Cubic Sc2Hg3Sb4 from first principles

Sc2Hg3Sb4 was modelled from Sc2Hg3P4 (P-43m; itself a randomly generated crystal) by replacing P by Sb.

VASP relaxed the cell in r2SCAN, with PBE PAW potentials (Sc_sv, Sb, Hg), a 450 eV cutoff, Gaussian smearing of 0.02 eV. That geometry also served for G0W0@PBE (VASP). A copy was also relaxed with PBEsol (VASP) and the machine-learned potential PET-OMat-S.

Computing times, on virtual CPUs of a shared Intel Xeon server
Method | k-points | One run
r2SCAN (VASP) | 5×5×5 | 2.9 min on 1 CPU
PBEsol (VASP) | 5×5×5 | 78 s on 1 CPU
HSE06 (VASP) | 3×3×3 | 3.5 min on 4 CPUs
G0W0@PBE (VASP) | 2×2×2 | 27 min on 16 CPUs
PET-OMat-S | n/a | under 1 s on 1 CPU
One run is the wall time to compute the 9-atom cell from scratch, at fixed geometry with those k-points, plus any analysis of its bands, orbitals and charges, which differs between methods.

The G0W0@PBE gap is rough, as its k-mesh is coarse. Spin-orbit coupling is left out of the properties listed below, though the crystal holds Hg and Sb.

The crystal is cubic (P-43m). Its primitive cell in extended XYZ format, in Å:
9
Lattice="-6.5988 0 0 0 0 6.5988 0 6.5988 0" pbc="T T T"
Sb -4.944 4.944 4.944
Sb -1.655 1.655 4.944
Sb -4.944 1.655 1.655
Sb -1.655 4.944 1.655
Sc -3.299 3.299 3.299
Sc 0 0 0
Hg 0 3.299 0
Hg 0 0 3.299
Hg -3.299 0 0

Property | Method and value
Band gap (eV) | r2SCAN gives 0.54, G0W0@PBE gives 0.70, PBEsol gives 0.32
Formation energy (eV/atom) | r2SCAN gives −0.324, PBEsol gives −0.242, PET-OMat-S gives −0.222
Volume per atom (Å³) | r2SCAN gives 31.93, PBEsol gives 31.06, PET-OMat-S gives 32.52
Bulk modulus (GPa) | PBEsol gives 51, PET-OMat-S gives 44
Harmonic-mean electron mass (m_e) | r2SCAN gives 0.411, PBEsol gives 0.398
Harmonic-mean hole mass (m_e) | r2SCAN gives 0.14, PBEsol gives 0.11
Shear modulus (GPa) | PBEsol gives 10, PET-OMat-S gives 13

In r2SCAN the gap is indirect; the valence edge is mainly Sb p; the conduction edge is mainly Sc d.

At 0 K, r2SCAN finds no imaginary vibration at the zone centre, though PET-OMat-S finds a vibration that is very soft or unstable.